Relaxed structures: Im-3m Nb(110) on P-3m1 CaMg2As2(10-11)

18 cells of Nb(110) on 4 of CaMg2As2(10-11), with [1-1-1] along [1-210]; the film is strained by +1.3% and −0.5% in the plane and −0.7% along its normal. The learned potential PET-MAD placed the film on the substrate, for up to three pairs of terminations. DFT then relaxed up to 6 Å on each side of the interface, with the rest of the substrate held and the rest of the film rigid, and the same atoms of each slab alone.

The interface (As48Ca24Mg48Nb90), relaxed in r2SCAN+rVV10:
210
Lattice="-8.6709 0 0 0 -16.0619 0 0 0 43.2" pbc="T T F"
Mg -6.505 -12.252 6.949
Mg -2.169 -12.252 6.949
Mg -4.337 -4.221 6.949
Mg -0.001 -4.221 6.949
As -4.336 -10.919 7.382
As -0.001 -10.919 7.382
As -6.504 -2.888 7.382
As -2.169 -2.888 7.382
Ca -6.504 -8.727 7.749
Ca -2.168 -8.727 7.749
Ca -4.336 -0.696 7.749
Ca -0.001 -0.696 7.749
As -6.505 -14.67 7.927
As -2.17 -14.67 7.927
As -4.337 -6.639 7.927
As -0.002 -6.639 7.927
Mg -4.337 -13.411 8.745
Mg -0.001 -13.411 8.745
Mg -6.504 -5.38 8.745
Mg -2.169 -5.38 8.745
Mg -4.336 -10.521 10.001
Mg -0.001 -10.521 10.001
Mg -6.504 -2.49 10.001
Mg -2.168 -2.49 10.001
As -6.505 -9.185 10.726
As -2.169 -9.185 10.726
As -4.337 -1.154 10.726
As -0.002 -1.154 10.726
Ca -6.503 -15.045 11.01
Ca -2.168 -15.045 11.01
Ca -4.336 -7.014 11.01
Ca 0 -7.014 11.01
As -4.336 -12.902 11.324
As -0.001 -12.902 11.324
As -6.504 -4.87 11.324
As -2.168 -4.87 11.324
Mg -6.503 -11.585 12.009
Mg -2.168 -11.585 12.009
Mg -4.335 -3.554 12.009
Mg 0 -3.554 12.009
Mg -6.503 -8.733 13.333
Mg -2.168 -8.733 13.333
Mg -4.335 -0.702 13.333
Mg 0 -0.702 13.333
As -6.503 -15.456 14.057
As -2.168 -15.456 14.057
As -4.335 -7.425 14.057
As 0 -7.425 14.057
Ca -4.335 -13.297 14.331
Ca 0 -13.297 14.331
Ca -6.503 -5.266 14.331
Ca -2.168 -5.266 14.331
As -6.503 -11.138 14.605
As -2.168 -11.138 14.605
As -4.335 -3.107 14.605
As 0 -3.107 14.605
Mg -4.335 -9.83 15.328
Mg 0 -9.83 15.328
Mg -6.503 -1.799 15.328
Mg -2.168 -1.799 15.328
Mg -6.503 -15.009 16.652
Mg -2.168 -15.009 16.652
Mg -4.335 -6.978 16.652
Mg 0 -6.978 16.652
As -4.335 -13.7 17.376
As 0 -13.7 17.376
As -6.503 -5.669 17.376
As -2.168 -5.669 17.376
Ca -6.503 -11.542 17.65
Ca -2.168 -11.542 17.65
Ca -4.335 -3.511 17.65
Ca 0 -3.511 17.65
As -4.335 -9.383 17.924
As 0 -9.383 17.924
As -6.503 -1.352 17.924
As -2.168 -1.352 17.924
Mg -6.503 -8.074 18.648
Mg -2.168 -8.074 18.648
Mg -4.335 -0.043 18.648
Mg 0 -0.043 18.648
Mg -4.335 -13.254 19.971
Mg 0 -13.254 19.971
Mg -6.503 -5.223 19.971
Mg -2.168 -5.223 19.971
As -6.51 -11.917 20.706
As -8.666 -3.896 20.661
As -2.159 -11.948 20.817
As -4.349 -3.917 20.824
Ca -0.006 -9.803 20.921
Ca -6.489 -1.776 20.932
Ca -4.338 -9.804 20.986
Ca -2.184 -1.77 21.023
As -4.292 -15.698 21.218
As -0.026 -15.701 21.203
As -6.487 -7.681 21.212
As -2.222 -7.675 21.213
Mg -6.49 -14.406 21.756
Mg -0.012 -6.381 21.751
Mg -2.158 -14.348 22.072
Mg -4.368 -6.311 22.052
Mg -0.049 -3.446 23.279
Mg -6.484 -11.447 23.378
Mg -2.109 -11.419 23.463
Mg -4.37 -3.391 23.518
Ca -8.556 -0.093 24.144
As -6.447 -14.083 24.216
Ca -6.585 -8.125 24.22
Ca -2.221 -8.096 24.212
As -0.105 -6.069 24.213
Ca -4.345 -0.097 24.27
As -2.129 -2.172 24.386
As -4.338 -10.278 24.517
As -4.456 -6.011 24.713
As -6.549 -2.245 24.682
As -2.052 -14.095 24.77
As -0.066 -10.2 24.826
Mg -4.329 -12.898 24.861
Mg -8.505 -12.823 24.897
Mg -6.723 -4.85 24.853
Mg -2.15 -4.797 24.88
Nb -6.271 -14.197 26.931
Nb -2.266 -11.56 26.914
Nb -0.318 -6.153 26.942
Nb -4.218 -8.881 27.016
Nb -5.18 -3.511 27.029
Nb -1.444 -0.816 27.03
Nb -8.056 -3.44 27.076
Nb -7.179 -0.838 27.09
Nb -3.394 -14.286 27.217
Nb -0.464 -14.308 27.218
Nb -5.19 -11.456 27.156
Nb -1.308 -8.868 27.168
Nb -7.114 -8.837 27.24
Nb -6.075 -6.314 27.207
Nb -3.167 -6.254 27.181
Nb -2.277 -3.36 27.225
Nb -8.058 -11.488 27.299
Nb -4.33 -0.86 27.314
Nb -3.249 -10.214 29.319
Nb -8.102 -15.56 29.428
Nb -2.314 -15.561 29.444
Nb -5.252 -15.549 29.408
Nb -7.127 -12.902 29.428
Nb -4.266 -12.874 29.392
Nb -1.38 -12.865 29.38
Nb -6.14 -10.173 29.412
Nb -0.389 -10.197 29.417
Nb -8.079 -7.496 29.412
Nb -5.139 -7.523 29.438
Nb -2.272 -7.513 29.423
Nb -7.128 -4.845 29.372
Nb -4.213 -4.839 29.399
Nb -1.325 -4.842 29.401
Nb -6.184 -2.207 29.377
Nb -3.286 -2.161 29.44
Nb -0.384 -2.159 29.372
Nb -6.164 -14.21 31.699
Nb -3.273 -14.21 31.699
Nb -0.383 -14.21 31.699
Nb -8.091 -11.533 31.699
Nb -5.2 -11.533 31.699
Nb -2.31 -11.533 31.699
Nb -7.127 -8.856 31.699
Nb -4.237 -8.856 31.699
Nb -1.346 -8.856 31.699
Nb -6.164 -6.179 31.699
Nb -3.273 -6.179 31.699
Nb -0.383 -6.179 31.699
Nb -8.091 -3.502 31.699
Nb -5.2 -3.502 31.699
Nb -2.31 -3.502 31.699
Nb -7.127 -0.825 31.699
Nb -4.237 -0.825 31.699
Nb -1.346 -0.825 31.699
Nb -8.089 -15.547 34.03
Nb -5.199 -15.547 34.03
Nb -2.308 -15.547 34.03
Nb -7.125 -12.87 34.03
Nb -4.235 -12.87 34.03
Nb -1.345 -12.87 34.03
Nb -6.162 -10.194 34.03
Nb -3.272 -10.194 34.03
Nb -0.381 -10.194 34.03
Nb -8.089 -7.516 34.03
Nb -5.199 -7.516 34.03
Nb -2.308 -7.516 34.03
Nb -7.125 -4.84 34.03
Nb -4.235 -4.84 34.03
Nb -1.345 -4.84 34.03
Nb -6.162 -2.163 34.03
Nb -3.272 -2.163 34.03
Nb -0.381 -2.163 34.03
Nb -6.161 -14.209 36.242
Nb -3.271 -14.209 36.242
Nb -0.381 -14.209 36.242
Nb -8.088 -11.532 36.242
Nb -5.198 -11.532 36.242
Nb -2.307 -11.532 36.242
Nb -7.125 -8.855 36.242
Nb -4.234 -8.855 36.242
Nb -1.344 -8.855 36.242
Nb -6.161 -6.178 36.242
Nb -3.271 -6.178 36.242
Nb -0.381 -6.178 36.242
Nb -8.088 -3.501 36.242
Nb -5.198 -3.501 36.242
Nb -2.307 -3.501 36.242
Nb -7.125 -0.824 36.242
Nb -4.234 -0.824 36.242
Nb -1.344 -0.824 36.242

The strained slab of Im-3m Nb(110) alone (Nb90), relaxed in r2SCAN+rVV10:
90
Lattice="-8.6709 0 0 0 -16.0619 0 0 0 22.4" pbc="T T F"
Nb -6.191 -14.269 6.645
Nb -3.3 -14.269 6.645
Nb -0.41 -14.269 6.645
Nb -8.117 -11.592 6.645
Nb -5.227 -11.592 6.645
Nb -2.337 -11.592 6.645
Nb -7.154 -8.915 6.645
Nb -4.264 -8.915 6.645
Nb -1.373 -8.915 6.645
Nb -6.191 -6.238 6.645
Nb -3.3 -6.238 6.645
Nb -0.41 -6.238 6.645
Nb -8.117 -3.561 6.645
Nb -5.227 -3.561 6.645
Nb -2.337 -3.561 6.645
Nb -7.154 -0.884 6.645
Nb -4.264 -0.884 6.645
Nb -1.373 -0.884 6.645
Nb -8.117 -15.608 8.877
Nb -5.227 -15.608 8.878
Nb -2.337 -15.608 8.878
Nb -7.154 -12.931 8.877
Nb -4.263 -12.931 8.877
Nb -1.373 -12.931 8.877
Nb -6.19 -10.254 8.877
Nb -3.3 -10.254 8.878
Nb -0.41 -10.254 8.877
Nb -8.117 -7.577 8.877
Nb -5.227 -7.577 8.877
Nb -2.337 -7.577 8.877
Nb -7.154 -4.9 8.877
Nb -4.263 -4.9 8.877
Nb -1.373 -4.9 8.877
Nb -6.19 -2.223 8.877
Nb -3.3 -2.223 8.877
Nb -0.41 -2.223 8.877
Nb -6.19 -14.269 11.198
Nb -3.3 -14.269 11.198
Nb -0.41 -14.269 11.198
Nb -8.117 -11.592 11.198
Nb -5.227 -11.592 11.198
Nb -2.337 -11.592 11.198
Nb -7.154 -8.915 11.198
Nb -4.263 -8.915 11.198
Nb -1.373 -8.915 11.198
Nb -6.19 -6.238 11.198
Nb -3.3 -6.238 11.198
Nb -0.41 -6.238 11.198
Nb -8.117 -3.561 11.198
Nb -5.227 -3.561 11.198
Nb -2.337 -3.561 11.198
Nb -7.154 -0.884 11.198
Nb -4.263 -0.884 11.198
Nb -1.373 -0.884 11.198
Nb -8.116 -15.606 13.529
Nb -5.225 -15.606 13.529
Nb -2.335 -15.606 13.529
Nb -7.152 -12.929 13.529
Nb -4.262 -12.929 13.529
Nb -1.371 -12.929 13.529
Nb -6.189 -10.252 13.529
Nb -3.298 -10.252 13.529
Nb -0.408 -10.252 13.529
Nb -8.116 -7.575 13.529
Nb -5.225 -7.575 13.529
Nb -2.335 -7.575 13.529
Nb -7.152 -4.898 13.529
Nb -4.262 -4.898 13.529
Nb -1.371 -4.898 13.529
Nb -6.189 -2.221 13.529
Nb -3.298 -2.221 13.529
Nb -0.408 -2.221 13.529
Nb -6.188 -14.268 15.741
Nb -3.297 -14.268 15.741
Nb -0.407 -14.268 15.741
Nb -8.115 -11.591 15.741
Nb -5.224 -11.591 15.741
Nb -2.334 -11.591 15.741
Nb -7.151 -8.914 15.741
Nb -4.261 -8.914 15.741
Nb -1.371 -8.914 15.741
Nb -6.188 -6.237 15.741
Nb -3.297 -6.237 15.741
Nb -0.407 -6.237 15.741
Nb -8.115 -3.56 15.741
Nb -5.224 -3.56 15.741
Nb -2.334 -3.56 15.741
Nb -7.151 -0.883 15.741
Nb -4.261 -0.883 15.741
Nb -1.371 -0.883 15.741
